Relaxed structures: I4/mmm MoSi2(110) on I4/mmm WSi2(110)

1 cell of MoSi2(110) on 1 of WSi2(110), with [1-1-1] along [1-11]; the film is strained by +0.2% and −0.3% in the plane and +0.1% along its normal. The learned potential PET-MAD placed the film on the substrate, for up to three pairs of terminations. DFT then relaxed up to 6 Å on each side of the interface, with the rest of the substrate held and the rest of the film rigid, and the same atoms of each slab alone.

The interface (6 Mo, 24 Si and 6 W atoms), relaxed in r2SCAN+rVV10:
36
Lattice="4.508 0 0 -2.2313 3.917 0 0 0 38.4" pbc="T T F"
Si 3.411 0.643 6.808
Si -1.134 3.282 6.808
W 1.142 1.959 6.967
Si 2.262 1.307 9.092
Si 0.017 2.612 9.09
W 0.001 0.002 9.165
Si 3.393 0.648 11.369
W 1.138 1.959 11.369
Si -1.117 3.269 11.369
Si 2.254 1.309 13.622
Si 0.024 2.605 13.623
W -2.231 3.916 13.636
Si 3.393 0.646 15.892
W 1.14 1.956 15.891
Si -1.114 3.266 15.891
Si 2.254 1.307 18.157
Si 0.026 2.603 18.157
W -2.23 3.914 18.153
Si 3.398 0.642 20.416
Mo 1.14 1.954 20.41
Si -1.117 3.266 20.416
Si 2.253 1.307 22.67
Si 0.028 2.6 22.67
Mo -2.229 3.912 22.665
Si 3.398 0.641 24.928
Mo 1.141 1.954 24.918
Si -1.117 3.266 24.928
Si 2.249 1.309 27.181
Si 0.031 2.599 27.179
Mo 2.279 3.912 27.18
Si 3.397 0.644 29.447
Mo 1.141 1.955 29.407
Si -1.115 3.266 29.447
Mo 0.006 0 31.593
Si 2.246 1.319 31.673
Si 0.039 2.603 31.677

The slab of I4/mmm WSi2(110) alone (12 Si and 6 W atoms), relaxed in r2SCAN+rVV10:
18
Lattice="4.508 0 0 -2.2313 3.917 0 0 0 25.6" pbc="T T F"
Si 3.411 0.643 7.111
Si -1.134 3.282 7.112
W 1.142 1.959 7.271
Si 2.262 1.307 9.395
Si 0.017 2.612 9.394
W 0.001 0.002 9.469
Si 3.393 0.648 11.673
W 1.138 1.959 11.673
Si -1.117 3.269 11.673
W 4.507 0 13.931
Si 2.256 1.309 13.939
Si 0.018 2.609 13.938
Si 3.393 0.648 16.221
W 1.136 1.96 16.176
Si -1.121 3.272 16.222
W 4.505 0.001 18.356
Si 2.254 1.309 18.499
Si 0.018 2.611 18.5

The strained slab of I4/mmm MoSi2(110) alone (6 Mo and 12 Si atoms), relaxed in r2SCAN+rVV10:
18
Lattice="4.508 0 0 -2.2313 3.917 0 0 0 25.6" pbc="T T F"
Si 3.399 0.641 7.162
Mo 1.14 1.952 7.23
Si -1.118 3.265 7.163
Si 2.244 1.311 9.388
Si 0.037 2.594 9.388
Mo 2.279 3.911 9.422
Si 3.395 0.642 11.666
Mo 1.14 1.952 11.666
Si -1.115 3.263 11.666
Si 2.249 1.306 13.923
Si 0.031 2.596 13.921
Mo 2.278 3.91 13.922
Mo 1.141 1.952 16.148
Si 3.396 0.642 16.188
Si -1.115 3.263 16.189
Mo -2.226 3.915 18.334
Si 2.246 1.316 18.415
Si 0.039 2.601 18.418
